Relaxed structures: In0.8125Ga0.1875As0.3125P0.6875/In0.6875Ga0.3125As0.1875P0.8125 on InP(001)

Each layer is strained to the substrate's lattice, and an alloy is one quasirandom cell.

A superlattice of the two layers (As13Ga10In38P35), relaxed in r2SCAN:
96
Lattice="8.3226 0 0 0 8.3226 0 0 0 34.5488" pbc="T T T"
Ga 4.111 -0.001 0.63
In 0.044 0.011 0.746
In 4.162 4.163 0.721
In 8.318 4.145 0.825
P 2.227 0.009 2.083
As 6.097 0.012 2.089
P 6.197 4.147 2.221
P 2.122 4.151 2.214
In 2.197 2.046 3.633
In 6.16 6.231 3.645
In 2.165 6.275 3.594
In 6.123 2.089 3.69
As 0.014 2.063 5.055
As 0.016 6.259 5.056
P 4.14 2.074 5.291
As 4.143 6.247 5.294
Ga 4.155 0.049 6.608
In 8.32 0.001 6.614
Ga 4.109 4.112 6.585
In 0.051 4.16 6.591
P 2.186 0.007 7.942
P 6.13 0.008 7.942
P 2.201 4.152 7.985
As 6.127 4.154 7.984
In 2.146 2.057 9.435
In 2.153 6.263 9.422
In 6.178 2.015 9.486
In 6.171 6.308 9.473
P 0.017 2.07 10.817
P 0.016 6.25 10.814
P 4.142 1.965 11.011
P 4.142 6.357 11.01
In 0.052 0.003 12.288
In 0.007 4.155 12.269
In 4.154 4.161 12.332
Ga 4.107 0 12.366
P 2.157 0.009 13.743
As 6.17 0.007 13.73
P 6.258 4.15 13.731
P 2.065 4.15 13.755
In 2.114 2.09 15.239
In 2.076 6.233 15.197
In 6.252 6.182 15.225
In 6.216 2.137 15.261
P 4.161 2.115 16.738
As 4.156 6.211 16.743
As 0.008 2.186 16.799
As 0.01 6.133 16.795
In 4.205 0.043 18.185
In 8.286 8.319 18.217
In 4.141 4.122 18.294
Ga 0.012 4.16 18.272
P 6.356 4.164 19.619
As 2.093 0.005 19.693
P 1.958 4.153 19.675
P 6.235 8.319 19.682
In 6.284 2.09 21.102
In 6.267 6.231 21.128
In 2.031 2.109 21.205
In 2.051 6.21 21.191
P 4.195 2.103 22.544
P 4.179 6.218 22.589
P 8.276 1.986 22.669
P 8.299 6.338 22.67
In 4.232 0.02 24.011
Ga 8.256 0.004 24.005
In 4.197 4.139 24.044
In 8.293 4.159 24.02
As 1.966 0.093 25.38
P 2.071 4.074 25.428
P 6.258 4.173 25.516
P 6.367 8.316 25.469
Ga 6.328 2.098 26.726
Ga 1.989 2.134 26.761
In 2.048 6.207 26.805
Ga 6.292 6.227 26.773
As 4.172 2.073 27.966
P 4.286 6.246 28.047
P 8.303 2.199 28.105
P 8.211 6.131 28.183
In 8.262 0.021 29.47
In 4.196 4.178 29.513
Ga 8.276 4.152 29.536
In 4.23 8.302 29.506
P 1.986 4.171 30.844
P 6.327 4.148 30.936
As 2.071 8.312 30.941
P 6.259 0.009 30.999
In 2.07 2.143 32.393
In 6.245 2.087 32.435
In 2.053 6.178 32.419
In 6.261 6.233 32.42
P 4.143 2.015 33.875
P 0.01 2.106 33.871
P -0.001 6.213 33.901
P 4.152 6.308 33.868
